Relaxed structures: P42/mnm MgF2(100) on P4/nmm LaOF(001)

6 cells of MgF2(100) on 5 of LaOF(001), with [010] along [120]; the film is strained by −0.1% and −1.1% in the plane and +0.8% along its normal. The learned potential PET-MAD placed the film on the substrate, for up to three pairs of terminations. DFT then relaxed up to 6 Å on each side of the interface, with the rest of the substrate held and the rest of the film rigid, and the same atoms of each slab alone.

The interface (136 F, 40 La, 48 Mg and 40 O atoms), relaxed in r2SCAN+rVV10:
264
Lattice="4.0587 8.1174 0 -8.1174 4.0587 0 0 0 56" pbc="T T F"
F -8.092 4.056 7.192
F -4.033 4.056 7.192
F 0.025 4.056 7.192
F -4.033 8.115 7.192
F 0.025 8.115 7.192
La -0.001 2.022 8.548
La -4.06 6.081 8.548
La -0.001 6.081 8.548
La -4.06 10.14 8.548
La -0.001 10.14 8.548
O -2.03 2.029 9.703
O -6.089 6.087 9.703
O -2.03 6.087 9.703
O 2.029 6.087 9.703
O -2.03 10.146 9.703
O -0.001 0.001 9.943
O -4.059 4.059 9.943
O -0.001 4.06 9.943
O -4.059 8.118 9.943
O -0.001 8.118 9.943
La -6.094 4.058 11.082
La -2.035 4.058 11.082
La 2.024 4.058 11.082
La -2.035 8.117 11.082
La 2.024 8.117 11.082
F 0 0 12.743
F -2.029 2.029 12.743
F -4.059 4.059 12.743
F 0 4.059 12.743
F -6.088 6.088 12.743
F -2.029 6.088 12.743
F 2.029 6.088 12.743
F -4.059 8.117 12.743
F 0 8.117 12.743
F -2.029 10.147 12.743
La -4.059 2.029 14.387
La 0 2.029 14.387
La -4.059 6.088 14.387
La 0 6.088 14.387
La -4.059 10.147 14.387
O 0 0 15.642
O -2.029 2.029 15.642
O -4.059 4.059 15.642
O 0 4.059 15.642
O -6.088 6.088 15.642
O -2.029 6.088 15.642
O 2.029 6.088 15.642
O -4.059 8.117 15.642
O 0 8.117 15.642
O -2.029 10.147 15.642
La -6.088 4.059 16.896
La -2.029 4.059 16.896
La 2.029 4.059 16.896
La -2.029 8.117 16.896
La 2.029 8.117 16.896
F 0 0 18.54
F -2.029 2.029 18.54
F -4.059 4.059 18.54
F 0 4.059 18.54
F -6.088 6.088 18.54
F -2.029 6.088 18.54
F 2.029 6.088 18.54
F -4.059 8.117 18.54
F 0 8.117 18.54
F -2.029 10.147 18.54
La -4.059 2.029 20.184
La 0 2.029 20.184
La -4.059 6.088 20.184
La 0 6.088 20.184
La -4.059 10.147 20.184
O 0 0 21.439
O -2.029 2.029 21.439
O -4.059 4.059 21.439
O 0 4.059 21.439
O -6.088 6.088 21.439
O -2.029 6.088 21.439
O 2.029 6.088 21.439
O -4.059 8.117 21.439
O 0 8.117 21.439
O -2.029 10.147 21.439
La -6.088 4.059 22.693
La -2.029 4.059 22.693
La 2.029 4.059 22.693
La -2.029 8.117 22.693
La 2.029 8.117 22.693
F 0 0 24.337
F -2.029 2.029 24.337
F -4.059 4.059 24.337
F 0 4.059 24.337
F -6.088 6.088 24.337
F -2.029 6.088 24.337
F 2.029 6.088 24.337
F -4.059 8.117 24.337
F 0 8.117 24.337
F -2.029 10.147 24.337
La -4.059 6.12 25.945
La -4.045 2.026 25.965
La -0.046 2.061 26.031
La 0.007 6.045 25.982
La -4.062 10.137 25.997
O -4.042 4.077 27.186
O 2.009 6.044 27.196
O -6.083 6.12 27.151
O 0.023 8.101 27.164
O 4.033 8.128 27.236
O -2.002 10.162 27.236
O -2.067 2.066 27.349
O -2.038 6.046 27.261
O -4.035 8.111 27.274
O -0.053 4.058 27.359
La -6.089 4.131 28.398
La -1.942 8.106 28.44
La -2.17 4.118 28.523
La 2.009 8.046 28.504
La -6.082 8.092 28.53
F -7.023 6.11 29.842
F -4.282 4.85 29.936
F 2.897 6.172 29.892
F 0.183 7.621 29.994
F -3.448 2.53 30.353
F -2.214 9.169 30.443
F -1.99 6.345 30.516
F -1.206 1.009 30.628
F 0.716 4.904 30.612
F -4.618 7.767 30.604
F -6.588 3.638 30.72
Mg -4.785 3.784 31.514
Mg -7.521 5.173 31.499
Mg -0.213 6.445 31.478
Mg 2.548 5.187 31.553
Mg -2.907 7.834 31.626
Mg -2.17 2.264 31.739
F -0.39 2.596 32.415
F 1.561 6.637 32.428
F -3.049 3.867 32.463
F -5.779 5.268 32.454
F -1.13 7.861 32.544
F -3.868 9.322 32.544
F 1.952 3.918 32.979
F -0.771 5.242 32.959
F -3.473 6.58 32.998
F 3.962 8.013 32.964
F -1.356 10.649 32.95
F 1.228 9.245 33.053
Mg -3.165 10.577 33.842
Mg 0.204 3.787 33.875
Mg -2.508 5.117 33.899
Mg -5.229 6.472 33.889
Mg 2.216 7.77 33.91
Mg -0.531 9.12 33.923
F 1.122 2.275 34.788
F -1.561 3.612 34.788
F -4.27 4.968 34.801
F 0.463 7.665 34.834
F -2.274 9.06 34.808
F -4.929 10.393 34.808
F -1.236 0.912 35.312
F -3.944 2.259 35.318
F -6.633 3.643 35.293
F 0.799 4.983 35.309
F -1.906 6.333 35.313
F -4.621 7.672 35.323
Mg 0.525 1.051 36.223
Mg -2.18 2.404 36.223
Mg -4.886 3.757 36.223
Mg 2.555 5.11 36.223
Mg -0.151 6.463 36.223
Mg -2.857 7.816 36.223
F -0.427 2.529 37.135
F -3.133 3.881 37.135
F -5.839 5.234 37.135
F 1.602 6.587 37.135
F -1.104 7.94 37.135
F -3.809 9.293 37.135
F 1.94 3.882 37.622
F -0.765 5.234 37.622
F -3.471 6.587 37.622
F 3.97 7.94 37.622
F 1.264 9.293 37.622
F -1.442 10.646 37.622
Mg 0.187 3.757 38.533
Mg -2.519 5.11 38.533
Mg -5.224 6.463 38.533
Mg 2.216 7.816 38.533
Mg -0.489 9.169 38.533
Mg -3.195 10.522 38.533
F 1.14 2.28 39.445
F -1.566 3.633 39.445
F -4.272 4.986 39.445
F 3.169 6.339 39.445
F 0.463 7.692 39.445
F -2.243 9.044 39.445
F -1.228 0.927 39.932
F -3.934 2.28 39.932
F -6.639 3.633 39.932
F 0.801 4.986 39.932
F -1.904 6.339 39.932
F -4.61 7.692 39.932
Mg 0.525 1.051 40.844
Mg -2.18 2.404 40.844
Mg -4.886 3.757 40.844
Mg 2.555 5.11 40.844
Mg -0.151 6.463 40.844
Mg -2.857 7.816 40.844
F -0.427 2.529 41.755
F -3.133 3.881 41.755
F -5.839 5.234 41.755
F 1.602 6.587 41.755
F -1.104 7.94 41.755
F -3.809 9.293 41.755
F 1.94 3.882 42.243
F -0.765 5.234 42.243
F -3.471 6.587 42.243
F 3.97 7.94 42.243
F 1.264 9.293 42.243
F -1.442 10.646 42.243
Mg 0.187 3.757 43.154
Mg -2.519 5.11 43.154
Mg -5.224 6.463 43.154
Mg 2.216 7.816 43.154
Mg -0.489 9.169 43.154
Mg -3.195 10.522 43.154
F 1.129 2.259 44.052
F -1.577 3.612 44.052
F -4.283 4.965 44.052
F 3.158 6.318 44.052
F 0.453 7.671 44.052
F -2.253 9.024 44.052
F -1.241 0.899 44.594
F -3.947 2.252 44.594
F -6.653 3.605 44.594
F 0.788 4.958 44.594
F -1.918 6.311 44.594
F -4.624 7.664 44.594
Mg 0.528 1.055 45.48
Mg -2.178 2.408 45.48
Mg -4.884 3.761 45.48
Mg 2.557 5.114 45.48
Mg -0.149 6.467 45.48
Mg -2.854 7.82 45.48
F -0.397 2.586 46.349
F -3.103 3.939 46.349
F -5.808 5.292 46.349
F 1.633 6.645 46.349
F -1.073 7.998 46.349
F -3.779 9.351 46.349
F 1.996 3.991 46.992
F -0.71 5.344 46.992
F -3.416 6.697 46.992
F 4.025 8.049 46.992
F 1.319 9.402 46.992
F -1.386 10.755 46.992
Mg 0.164 3.709 47.833
Mg -2.542 5.062 47.833
Mg -5.247 6.415 47.833
Mg 2.194 7.767 47.833
Mg -0.512 9.12 47.833
Mg -3.218 10.473 47.833
F 1.245 2.487 48.811
F -1.461 3.84 48.811
F -4.167 5.193 48.811
F 3.274 6.546 48.811
F 0.568 7.899 48.811
F -2.138 9.252 48.811

The strained slab of P42/mnm MgF2(100) alone (96 F and 48 Mg atoms), relaxed in r2SCAN+rVV10:
144
Lattice="4.0587 8.1174 0 -8.1174 4.0587 0 0 0 32" pbc="T T F"
F -1.141 1.118 6.9
F -3.847 2.472 6.899
F -6.553 3.825 6.899
F 0.888 5.178 6.899
F -1.818 6.53 6.899
F -4.524 7.883 6.899
Mg 0.494 1.006 7.853
Mg -2.212 2.359 7.853
Mg -4.918 3.712 7.853
Mg 2.523 5.065 7.853
Mg -0.183 6.418 7.853
Mg -2.889 7.771 7.853
F -0.378 2.645 8.692
F -3.084 3.998 8.692
F -5.79 5.351 8.692
F 1.651 6.703 8.692
F -1.055 8.056 8.692
F -3.761 9.409 8.692
F 1.964 3.947 9.341
F -0.742 5.3 9.341
F -3.448 6.652 9.341
F 3.993 8.005 9.34
F 1.287 9.359 9.341
F -1.419 10.711 9.341
Mg 0.183 3.767 10.199
Mg -2.523 5.12 10.199
Mg -5.229 6.473 10.199
Mg 2.212 7.826 10.199
Mg -0.494 9.179 10.199
Mg -3.2 10.532 10.199
F 1.119 2.257 11.09
F -1.587 3.61 11.09
F -4.293 4.962 11.089
F 3.148 6.315 11.09
F 0.442 7.668 11.09
F -2.264 9.021 11.09
F -1.248 0.907 11.639
F -3.953 2.26 11.639
F -6.659 3.613 11.639
F 0.782 4.966 11.639
F -1.924 6.319 11.639
F -4.63 7.672 11.639
Mg 0.517 1.055 12.534
Mg -2.189 2.407 12.534
Mg -4.895 3.76 12.534
Mg 2.546 5.113 12.534
Mg -0.159 6.466 12.534
Mg -2.865 7.819 12.534
F -0.436 2.532 13.445
F -3.141 3.885 13.445
F -5.847 5.237 13.445
F 1.594 6.59 13.445
F -1.112 7.943 13.445
F -3.818 9.296 13.445
F 1.932 3.885 13.933
F -0.774 5.238 13.933
F -3.479 6.59 13.933
F 3.961 7.943 13.933
F 1.256 9.296 13.933
F -1.45 10.649 13.933
Mg 0.179 3.76 14.844
Mg -2.527 5.113 14.844
Mg -5.233 6.466 14.844
Mg 2.208 7.819 14.844
Mg -0.498 9.172 14.844
Mg -3.204 10.525 14.844
F 1.131 2.283 15.756
F -1.574 3.636 15.756
F -4.28 4.989 15.756
F 3.161 6.342 15.756
F 0.455 7.695 15.756
F -2.251 9.048 15.756
F -1.236 0.93 16.243
F -3.942 2.283 16.243
F -6.648 3.636 16.243
F 0.793 4.989 16.243
F -1.913 6.342 16.243
F -4.619 7.695 16.243
Mg 0.517 1.055 17.155
Mg -2.189 2.407 17.155
Mg -4.895 3.76 17.155
Mg 2.546 5.113 17.155
Mg -0.159 6.466 17.155
Mg -2.865 7.819 17.155
F -0.436 2.532 18.066
F -3.141 3.885 18.066
F -5.847 5.237 18.066
F 1.594 6.59 18.066
F -1.112 7.943 18.066
F -3.818 9.296 18.066
F 1.932 3.885 18.553
F -0.774 5.238 18.553
F -3.479 6.59 18.553
F 3.961 7.943 18.553
F 1.256 9.296 18.553
F -1.45 10.649 18.553
Mg 0.179 3.76 19.465
Mg -2.527 5.113 19.465
Mg -5.233 6.466 19.465
Mg 2.208 7.819 19.465
Mg -0.498 9.172 19.465
Mg -3.204 10.525 19.465
F 1.121 2.262 20.362
F -1.585 3.615 20.362
F -4.291 4.968 20.362
F 3.15 6.321 20.362
F 0.444 7.674 20.362
F -2.261 9.027 20.362
F -1.25 0.903 20.905
F -3.956 2.256 20.905
F -6.661 3.608 20.905
F 0.78 4.961 20.905
F -1.926 6.314 20.905
F -4.632 7.667 20.905
Mg 0.519 1.058 21.791
Mg -2.186 2.411 21.791
Mg -4.892 3.764 21.791
Mg 2.549 5.117 21.791
Mg -0.157 6.47 21.791
Mg -2.863 7.823 21.791
F -0.405 2.589 22.66
F -3.111 3.942 22.66
F -5.817 5.295 22.66
F 1.624 6.648 22.66
F -1.082 8.001 22.66
F -3.787 9.354 22.66
F 1.987 3.994 23.302
F -0.718 5.347 23.302
F -3.424 6.7 23.302
F 4.017 8.053 23.302
F 1.311 9.405 23.302
F -1.395 10.758 23.302
Mg 0.156 3.712 24.143
Mg -2.55 5.065 24.143
Mg -5.256 6.418 24.143
Mg 2.185 7.771 24.143
Mg -0.521 9.123 24.143
Mg -3.226 10.476 24.143
F 1.236 2.491 25.122
F -1.469 3.843 25.122
F -4.175 5.196 25.122
F 3.266 6.549 25.122
F 0.56 7.902 25.122
F -2.146 9.255 25.122
